Relaxed point defects in MgGa2SnN4 (I-42m)

Each is one defect in a periodic cell, named by the atoms that it adds and removes. Nearby atoms may have rearranged, and its site needn't be the most stable one. Unless it was free, the lattice is the bulk crystal's, which may come from another functional.

Sn in place of one Ga atom (Ga39Mg20N80Sn21, charge +1), relaxed in r2SCAN:
160
Lattice="9.285 4.6425 -9.3326 4.6425 -9.285 -9.3326 -4.6425 9.285 -9.3326" pbc="T T T"
N 8.071 5.748 -24.517
Mg 6.959 2.312 -23.333
Sn 9.298 4.598 -23.288
Mg 6.931 6.969 -23.293
N 5.807 1.157 -22.094
N 10.446 1.17 -22.092
N 8.109 3.463 -22.075
N 5.793 5.797 -22.079
Ga 6.964 0.001 -20.999
Ga 4.655 2.319 -21.01
Ga 9.283 2.31 -20.988
Ga 6.956 4.642 -20.991
Ga 4.637 6.964 -20.995
Ga 6.957 9.288 -20.995
N 10.427 -1.144 -19.924
N 3.501 1.146 -19.924
N 8.121 1.157 -19.905
N 5.795 3.483 -19.907
N 3.481 5.801 -19.906
N 8.125 5.802 -19.913
N 5.799 8.128 -19.91
Sn 6.968 -2.321 -18.663
Sn 11.561 -2.334 -18.71
Mg 4.652 -0.004 -18.665
Mg 9.276 0.005 -18.665
Sn 2.367 2.335 -18.71
Sn 6.959 2.322 -18.663
Mg 9.281 4.645 -18.667
Mg 4.649 4.652 -18.666
Sn 6.966 6.968 -18.666
Mg 4.644 9.286 -18.665
N 1.217 1.108 -17.482
N 10.446 -3.485 -17.42
N 3.499 -1.171 -17.428
N 8.13 -1.158 -17.419
N 5.797 1.159 -17.42
N 10.429 1.172 -17.428
N 3.482 3.486 -17.42
N 8.12 3.49 -17.424
N 1.157 5.797 -17.424
N 5.801 5.807 -17.423
N 3.484 8.129 -17.423
N 5.803 10.446 -17.423
N 3.486 12.775 -17.424
Ga 11.568 -4.686 -16.344
Ga 4.655 -2.331 -16.332
Ga 9.28 -2.321 -16.33
Ga 2.366 -0.037 -16.323
Ga 6.964 0.001 -16.333
Ga 11.562 0.038 -16.323
Sn 0 2.322 -16.333
Ga 4.648 2.322 -16.33
Ga 9.273 2.332 -16.332
Ga 6.962 4.648 -16.333
Ga 2.359 4.688 -16.344
Ga 4.653 6.977 -16.335
Ga 2.322 9.286 -16.333
Ga 4.643 11.602 -16.336
N 10.435 -5.82 -15.238
N 3.486 -3.479 -15.244
N 8.124 -3.481 -15.244
N 1.164 -1.16 -15.246
N 5.808 -1.162 -15.244
N 10.453 -1.164 -15.242
N 3.475 1.165 -15.242
N 8.12 1.163 -15.243
N 1.215 3.539 -15.184
N 5.804 3.482 -15.244
N 3.493 5.821 -15.238
N 8.12 5.808 -15.243
N 1.163 8.119 -15.247
N 5.811 8.129 -15.243
N 3.48 10.452 -15.247
Sn 4.646 -4.644 -14
Sn 9.277 -4.647 -13.997
Mg 2.33 -2.327 -14
Mg 6.964 -2.323 -14.001
Sn 4.65 -0.001 -13.998
Sn 9.278 0.001 -13.998
Mg 2.354 2.318 -13.961
Mg 6.963 2.323 -14.001
Sn 4.65 4.648 -13.997
Sn 9.282 4.645 -14
Sn -0.013 4.688 -13.955
Mg 2.326 6.974 -14.001
Mg 6.966 6.969 -14
Sn -0.001 9.281 -14.003
Sn 4.643 9.29 -14.003
N 3.48 -5.803 -12.753
N 8.118 -5.81 -12.753
N 5.806 -3.478 -12.756
N 3.48 -1.159 -12.761
N 8.12 -1.165 -12.756
N 1.162 1.164 -12.757
N 5.807 1.166 -12.756
N 10.448 1.16 -12.761
N -1.162 3.48 -12.756
N 8.121 3.479 -12.756
N 5.809 5.811 -12.753
N -1.161 8.116 -12.76
N 3.478 8.129 -12.762
N 3.492 3.489 -12.747
N 1.176 5.823 -12.742
Ga 4.642 -6.963 -11.673
Ga 2.32 -4.634 -11.675
Ga 6.966 -4.636 -11.671
Ga 4.643 -2.315 -11.671
Ga 2.328 -0.002 -11.663
Ga 6.964 0.001 -11.667
Ga 0 2.322 -11.661
Ga 4.648 2.322 -11.662
Ga 9.285 2.317 -11.672
Ga 2.329 4.644 -11.659
Ga 6.962 4.637 -11.671
Ga 0.003 6.977 -11.656
Ga 4.63 6.967 -11.678
Ga -2.32 9.277 -11.675
N 5.801 -5.802 -10.577
N 3.475 -3.471 -10.587
N 1.154 -1.154 -10.58
N 5.799 -1.156 -10.577
N 3.486 1.158 -10.578
N 8.129 1.157 -10.578
N 1.16 3.484 -10.581
N 5.804 3.485 -10.573
N -1.153 5.798 -10.581
N 3.491 5.803 -10.574
N 8.127 5.803 -10.577
N -3.475 8.115 -10.587
N 1.165 8.129 -10.572
Mg 4.647 -4.61 -9.372
Mg 9.281 4.611 -9.372
Sn 2.317 -2.313 -9.337
Sn 6.965 -2.314 -9.336
Mg 4.641 0 -9.332
Sn 2.32 2.319 -9.334
Sn 6.963 2.315 -9.336
Mg 0.004 4.641 -9.334
Mg 4.636 4.635 -9.333
Sn -2.316 6.957 -9.337
N 3.426 -5.75 -8.149
N 3.482 -1.16 -8.09
N 1.156 1.157 -8.092
N 5.801 1.157 -8.09
N -1.156 3.487 -8.092
N 3.484 3.479 -8.09
N 1.165 5.796 -8.092
Ga 4.643 -2.316 -7.004
Ga 2.316 -0.001 -7
Ga 0 2.322 -7.001
Ga 4.632 2.309 -7.002
Ga -2.315 4.645 -7
Ga 2.323 4.638 -7.001
N 3.479 -3.482 -5.914
N 1.158 -1.162 -5.912
N 3.475 1.157 -5.91
N 1.165 3.478 -5.91
Mg 2.313 -2.315 -4.668
Mg 2.319 2.317 -4.667
N 1.162 1.161 -3.421

Mg in place of one Ga atom (Ga39Mg21N80Sn20, charge -1), relaxed in r2SCAN:
160
Lattice="9.285 4.6425 -9.3326 4.6425 -9.285 -9.3326 -4.6425 9.285 -9.3326" pbc="T T T"
N 8.056 5.75 -24.529
Mg 6.965 2.322 -23.334
Sn 9.267 4.638 -23.343
Mg 6.962 6.957 -23.331
N 5.809 1.16 -22.094
N 10.449 1.163 -22.088
N 8.122 3.464 -22.076
N 5.796 5.805 -22.075
Ga 6.964 -0.001 -20.998
Ga 11.602 -0.004 -20.996
Ga 4.646 2.318 -21.001
Ga 9.283 2.318 -20.996
Ga 6.967 4.638 -21.001
Ga 4.639 6.964 -20.994
N 10.428 -1.159 -19.921
N 3.5 1.158 -19.921
N 8.124 1.154 -19.903
N 5.8 3.484 -19.908
N 3.483 5.802 -19.905
N 8.129 5.802 -19.913
N 5.803 8.13 -19.911
Sn 6.968 -2.322 -18.664
Sn 11.603 -2.304 -18.654
Mg 4.641 0 -18.663
Mg 9.287 -0.001 -18.663
Sn 2.326 2.303 -18.654
Sn 6.96 2.32 -18.664
Mg 4.641 4.642 -18.664
Mg 9.282 4.64 -18.669
Sn 2.322 6.966 -18.662
Sn 6.968 6.966 -18.671
Mg 4.648 9.29 -18.668
N 1.214 1.092 -17.468
N 10.436 -3.491 -17.423
N 3.51 -1.182 -17.419
N 8.127 -1.159 -17.419
N 5.801 1.158 -17.419
N 10.417 1.181 -17.42
N 3.492 3.49 -17.423
N 8.115 3.494 -17.423
N 1.162 5.808 -17.424
N 5.802 5.809 -17.427
N 3.49 8.134 -17.425
N 5.806 10.445 -17.424
N 3.481 12.761 -17.424
Ga 11.6 -4.65 -16.315
Ga 4.657 -2.332 -16.331
Ga 9.291 -2.326 -16.331
Ga 2.328 -0.006 -16.349
Ga 6.964 0 -16.331
Ga 11.599 0.006 -16.349
Mg 0 2.321 -16.332
Ga 4.637 2.325 -16.331
Ga 9.271 2.332 -16.331
Ga 2.328 4.649 -16.315
Ga 6.956 4.649 -16.331
Ga 4.653 6.977 -16.333
Ga 2.322 9.285 -16.333
Ga 4.647 11.611 -16.333
N 10.425 -5.832 -15.245
N 3.489 -3.482 -15.237
N 8.124 -3.485 -15.24
N 1.169 -1.171 -15.242
N 5.814 -1.169 -15.239
N 10.441 -1.16 -15.242
N 3.488 1.158 -15.241
N 8.114 1.168 -15.239
N 1.229 3.534 -15.197
N 5.804 3.484 -15.24
N 3.503 5.83 -15.245
N 8.12 5.809 -15.24
N 1.163 8.121 -15.245
N 5.817 8.132 -15.242
N 3.481 10.448 -15.246
Sn 4.646 -4.647 -13.993
Sn 9.292 -4.648 -13.998
Mg 2.321 -2.32 -14
Mg 6.969 -2.327 -13.996
Sn 4.645 -0.001 -14.002
Sn 9.283 -0.001 -14.003
Mg 2.324 2.327 -13.999
Mg 6.959 2.325 -13.996
Sn 0.018 4.645 -14.01
Sn 4.636 4.646 -13.998
Sn 9.282 4.646 -13.993
Mg 2.321 6.961 -14.002
Mg 6.962 6.966 -13.994
Sn 0.001 9.28 -14
Sn 4.642 9.288 -14
N 3.482 -5.808 -12.752
N 8.124 -5.807 -12.756
N 5.809 -3.482 -12.753
N 3.481 -1.162 -12.759
N 8.121 -1.163 -12.754
N 1.16 1.155 -12.76
N 5.807 1.161 -12.754
N 10.446 1.16 -12.759
N -1.16 3.486 -12.76
N 8.119 3.481 -12.753
N 5.804 5.806 -12.755
N -1.163 8.121 -12.756
N 3.476 8.124 -12.761
N 3.488 3.479 -12.743
N 1.163 5.82 -12.743
Ga 4.642 -6.964 -11.652
Ga 6.966 -4.65 -11.659
Ga 4.643 -2.318 -11.67
Ga 2.315 -0.002 -11.672
Ga 6.964 -0.001 -11.666
Ga 0 2.321 -11.679
Ga 4.646 2.32 -11.662
Ga 9.285 2.316 -11.67
Ga -2.314 4.644 -11.672
Ga 2.318 4.646 -11.668
Ga 6.962 4.649 -11.659
Ga 0.003 6.967 -11.663
Ga 4.64 6.965 -11.668
Ga -2.317 9.287 -11.663
N 5.808 -5.804 -10.572
N 3.484 -3.476 -10.589
N 1.157 -1.16 -10.576
N 5.802 -1.157 -10.578
N 3.482 1.154 -10.579
N 8.127 1.156 -10.578
N 1.157 3.482 -10.58
N 5.803 3.481 -10.573
N -1.157 5.802 -10.576
N 3.485 5.8 -10.576
N 8.12 5.803 -10.571
N -3.484 8.116 -10.589
N 1.161 8.13 -10.57
Mg 4.637 -4.64 -9.333
Sn 2.317 -2.328 -9.333
Mg 4.638 -0.006 -9.336
Sn 2.318 2.318 -9.338
Sn 6.964 2.318 -9.33
Mg 0.004 4.644 -9.337
Mg 4.645 4.642 -9.332
Sn -2.316 6.969 -9.333
Mg -4.635 9.282 -9.333
N 3.429 -5.735 -8.136
N 3.48 -1.161 -8.092
N 5.795 1.15 -8.093
N 1.154 1.156 -8.092
N -1.153 3.486 -8.091
N 3.484 3.475 -8.094
N 1.17 5.79 -8.09
Ga 4.639 -2.327 -7
Ga 2.314 -0.008 -7.001
Ga 0 2.321 -6.999
Ga 4.632 2.306 -7.001
Ga -2.314 4.65 -7.001
Ga 2.329 4.635 -6.998
N 3.474 -3.473 -5.909
N 1.155 -1.162 -5.905
N 3.469 1.151 -5.909
N 1.166 3.474 -5.908
Mg 2.321 -2.325 -4.667
Mg 2.323 2.317 -4.662
N 1.161 1.164 -3.419

Ga in place of one Sn atom (Ga41Mg20N80Sn19, charge -1), relaxed in r2SCAN:
160
Lattice="9.285 4.6425 -9.3326 4.6425 -9.285 -9.3326 -4.6425 9.285 -9.3326" pbc="T T T"
N 8.177 5.752 -24.518
Mg 7.002 2.362 -23.329
Mg 7.004 6.926 -23.334
N 5.817 1.177 -22.095
N 10.449 1.161 -22.086
N 8.175 3.535 -22.144
N 5.804 5.808 -22.086
Ga 6.969 0.009 -20.999
Ga 11.599 0.002 -20.998
Ga 4.65 2.328 -20.998
Ga 9.273 2.367 -21.042
Ga 7.009 4.631 -21.04
Ga 4.649 6.96 -20.998
N 10.444 -1.166 -19.905
N 3.488 1.161 -19.909
N 8.136 1.17 -19.921
N 5.814 3.491 -19.92
N 3.483 5.8 -19.908
N 8.128 5.801 -19.908
N 5.8 8.132 -19.904
Sn 11.609 -2.326 -18.655
Mg 0 0.001 -18.66
Mg 4.637 0.002 -18.656
Mg 9.286 0.006 -18.674
Sn 2.318 2.316 -18.657
Sn 6.969 2.324 -18.675
Mg 4.65 4.64 -18.674
Sn 6.97 6.96 -18.672
Mg 4.646 9.293 -18.656
N 10.455 -3.493 -17.409
N 8.132 -1.159 -17.424
N 3.473 -1.149 -17.409
N 1.158 1.157 -17.423
N 5.809 1.159 -17.425
N 10.446 1.155 -17.421
N 3.489 3.486 -17.425
N 8.13 3.483 -17.419
N 1.157 5.802 -17.423
N 5.802 5.8 -17.424
N 3.485 8.126 -17.422
N 5.794 10.458 -17.41
N 3.485 12.771 -17.422
Ga 11.651 -4.63 -16.288
Ga 4.634 -2.316 -16.331
Ga 9.293 -2.326 -16.331
Ga 2.276 -0.012 -16.288
Ga 6.967 -0.001 -16.331
Ga -0.011 2.276 -16.29
Ga 4.641 2.314 -16.332
Ga 9.288 2.318 -16.331
Ga 2.317 4.637 -16.331
Ga 6.963 4.641 -16.332
Ga 4.645 6.963 -16.332
Ga 2.325 9.292 -16.331
Ga 6.958 9.293 -16.331
Ga 4.654 11.651 -16.29
N 10.445 -5.806 -15.244
N 3.466 -3.467 -15.235
N 8.12 -3.478 -15.242
N 5.808 -1.163 -15.243
N 10.461 -1.175 -15.235
N 1.108 -1.109 -15.186
N 3.482 1.164 -15.244
N 8.13 1.157 -15.238
N 1.166 3.481 -15.244
N 5.807 3.476 -15.242
N 3.479 5.803 -15.244
N 8.121 5.806 -15.241
N 1.164 8.125 -15.244
N 5.804 8.122 -15.242
N 3.477 10.447 -15.243
Sn 4.63 -4.632 -13.997
Sn 9.292 -4.641 -13.999
Mg 2.281 -2.283 -14.001
Mg 6.964 -2.321 -13.997
Ga 0 0 -13.999
Sn 4.635 -0.001 -13.999
Sn 9.297 -0.01 -13.997
Mg 2.283 2.281 -13.996
Mg 6.965 2.316 -13.999
Sn 0.001 4.635 -13.999
Sn 4.633 4.63 -14
Mg 2.321 6.964 -14
Mg 6.958 6.962 -13.998
Sn 0.01 9.297 -14
Sn 4.641 9.292 -13.999
N 3.476 -5.806 -12.756
N 8.122 -5.804 -12.756
N 5.803 -3.479 -12.753
N 3.48 -1.165 -12.754
N 8.124 -1.163 -12.753
N 1.109 1.108 -12.812
N 5.805 1.162 -12.756
N 10.451 1.164 -12.755
N -1.165 3.483 -12.753
N 3.467 3.467 -12.762
N 8.122 3.478 -12.757
N 1.164 5.808 -12.755
N 5.799 5.798 -12.759
N -1.157 8.13 -12.759
N 3.478 8.12 -12.755
Ga 4.64 -6.962 -11.665
Ga 6.962 -4.644 -11.665
Ga 4.636 -2.317 -11.666
Ga 2.276 0.012 -11.707
Ga 6.965 0.002 -11.665
Ga 0.012 2.277 -11.709
Ga 4.635 2.316 -11.666
Ga 9.287 2.321 -11.665
Ga -2.314 4.642 -11.665
Ga 2.316 4.635 -11.667
Ga 6.96 4.64 -11.666
Ga 0.001 6.968 -11.666
Ga 4.641 6.961 -11.667
Ga -2.317 9.288 -11.666
N 5.8 -5.802 -10.574
N 3.485 -3.489 -10.572
N 1.157 -1.158 -10.575
N 5.802 -1.157 -10.575
N 3.47 1.152 -10.588
N 8.128 1.16 -10.574
N 1.149 3.473 -10.589
N 5.797 3.482 -10.576
N -1.158 5.809 -10.573
N 3.484 5.796 -10.573
N 8.125 5.798 -10.578
N -3.482 8.13 -10.578
N 1.159 8.132 -10.573
Mg 4.64 -4.65 -9.323
Sn 2.316 -2.317 -9.34
Sn 6.964 -2.321 -9.332
Mg 0 0.001 -9.337
Mg 4.635 0.003 -9.341
Sn 2.316 2.319 -9.342
Sn 6.968 2.327 -9.325
Mg -0.001 4.638 -9.341
Mg 4.648 4.642 -9.323
Sn -2.323 6.969 -9.322
Sn 2.322 6.964 -9.333
N 3.491 -5.814 -8.077
N 3.483 -1.157 -8.091
N 1.156 1.161 -8.087
N 5.796 1.158 -8.093
N -1.161 3.488 -8.089
N 3.476 3.484 -8.092
N 1.153 5.802 -8.092
Ga 2.327 -4.649 -6.999
Ga 4.641 -2.32 -6.999
Ga 2.322 0.003 -7
Ga -0.003 2.326 -6.998
Ga 4.644 2.329 -6.999
Ga 2.318 4.645 -6.998
N 3.481 -3.479 -5.909
N 1.165 -1.162 -5.909
N 3.478 1.167 -5.909
N 1.156 3.487 -5.906
Mg 2.327 -2.319 -4.666
Sn 0 0 -4.666
Mg 2.32 2.327 -4.666
N 1.162 1.165 -3.424
